Relaxed crystal structures

Zn3(PO4)2 (P-1), relaxed in r2SCAN:
{"group": "P-1", "cell": {"a": 5.09, "b": 7.589, "c": 7.935, "alpha": 72.97, "beta": 89.84, "gamma": 79.76}, "sites": [["Zn", "2i", 0.188, 0.0507, 0.2543], ["Zn", "2i", 0.2704, 0.4582, 0.2295], ["Zn", "2i", 0.2993, 0.24, 0.703], ["P", "2i", 0.1956, 0.6826, 0.5283], ["P", "2i", 0.334, 0.812, 0.9528], ["O", "2i", 0.0552, 0.2504, 0.3812], ["O", "2i", 0.0831, 0.6355, 0.368], ["O", "2i", 0.1606, 0.9867, 0.8183], ["O", "2i", 0.1838, 0.6495, 0.9999], ["O", "2i", 0.3676, 0.8355, 0.4599], ["O", "2i", 0.3755, 0.5118, 0.6581], ["O", "2i", 0.4026, 0.8635, 0.1184], ["O", "2i", 0.4045, 0.2388, 0.1376]]}

Zn3(PO4)2 (P21/c), relaxed in r2SCAN:
{"group": "P2_1/c", "cell": {"a": 5.187, "b": 12.154, "c": 4.932, "beta": 112.22}, "sites": [["Zn", "2a", 0, 0, 0], ["Zn", "4e", 0.6162, 0.1573, 0.2721], ["P", "4e", 0.2444, 0.116, 0.6309], ["O", "4e", 0.5019, 0.1807, 0.8384], ["O", "4e", 0.2884, 0.0926, 0.3418], ["O", "4e", 0.2382, 0.0043, 0.782], ["O", "4e", -0.0235, 0.1774, 0.5866]]}

Zn3(PO4)2 (P-1), relaxed in r2SCAN:
{"group": "P-1", "cell": {"a": 9.914, "b": 5.063, "c": 6.501, "alpha": 73.75, "beta": 87.21, "gamma": 67.17}, "sites": [["Zn", "2i", 0.7643, 0.9658, 0.9446], ["Zn", "2i", 0.3999, 0.2526, 0.31], ["Zn", "2i", 0.1115, 0.768, 0.6942], ["P", "2i", 0.0742, 0.6223, 0.2194], ["P", "2i", 0.4253, 0.3617, 0.7733], ["O", "2i", 0.9484, 0.1906, 0.62], ["O", "2i", 0.1327, 0.782, 0.018], ["O", "2i", 0.5801, 0.36, 0.8078], ["O", "2i", 0.319, 0.679, 0.6644], ["O", "2i", 0.1861, 0.297, 0.3041], ["O", "2i", 0.9253, 0.6131, 0.1687], ["O", "2i", 0.372, 0.2364, 0.991], ["O", "2i", 0.5615, 0.8456, 0.3681]]}

Zn3(PO4)2 (Fdd2), relaxed in r2SCAN:
{"group": "Fdd2", "cell": {"a": 8.227, "b": 27.885, "c": 5.701}, "sites": [["Zn", "8a", 0, 0, 0.2203], ["Zn", "16b", 0.8494, 0.0911, 0.5307], ["P", "16b", 0.2204, 0.0619, 0.5317], ["O", "16b", 0.0436, 0.0537, 0.4409], ["O", "16b", 0.2039, 0.0918, 0.7634], ["O", "16b", 0.7955, 0.0131, 0.0819], ["O", "16b", 0.3174, 0.0913, 0.3566]]}

Zn3(PO4)2 (Cmce), relaxed in r2SCAN:
{"group": "Cmce", "cell": {"a": 6.161, "b": 13.409, "c": 7.058}, "sites": [["Zn", "4a", 0, 0, 0], ["Zn", "8e", 0.25, 0.1928, 0.25], ["P", "8f", 0, 0.3819, 0.1011], ["O", "8f", 0, 0.2782, 0.2056], ["O", "8f", 0, 0.9667, 0.2591], ["O", "16g", 0.2917, 0.1164, 1.0217]]}

Zn3(PO4)2 (Aea2), relaxed in r2SCAN:
{"group": "Aea2", "cell": {"a": 6.633, "b": 13.827, "c": 6.72}, "sites": [["Zn", "4a", 0, 0, 0.075], ["Zn", "8b", 0.2469, 0.2039, 0.1934], ["P", "8b", 0.1084, 0.3774, -0.0496], ["O", "8b", 0.2189, 0.2762, -0.0589], ["O", "8b", 0.2454, 0.9609, 0.9468], ["O", "8b", 0.0192, 0.1181, 0.2534], ["O", "8b", 0.0234, 0.1261, 0.6349]]}

Zn3(PO4)2 (P-1), relaxed in r2SCAN:
{"group": "P-1", "cell": {"a": 5.537, "b": 8.37, "c": 7.048, "alpha": 114.85, "beta": 77.76, "gamma": 91.14}, "sites": [["Zn", "2i", 0.809, 0.7228, 0.9493], ["Zn", "2i", 0.6089, 0.1623, 0.3043], ["Zn", "2i", 0.8691, 0.3231, 0.69], ["P", "2i", 0.857, 0.9954, 0.7735], ["P", "2i", 0.6544, 0.4952, 0.2182], ["O", "2i", 0.3528, 0.0081, 0.3356], ["O", "2i", 0.1112, 0.5149, 0.699], ["O", "2i", 0.0242, 0.8259, 0.1759], ["O", "2i", 0.4806, 0.6761, 0.8195], ["O", "2i", 0.7642, 0.9666, 0.9791], ["O", "2i", 0.7374, 0.5146, 0.0062], ["O", "2i", 0.0591, 0.842, 0.6258], ["O", "2i", 0.47, 0.6535, 0.3755]]}
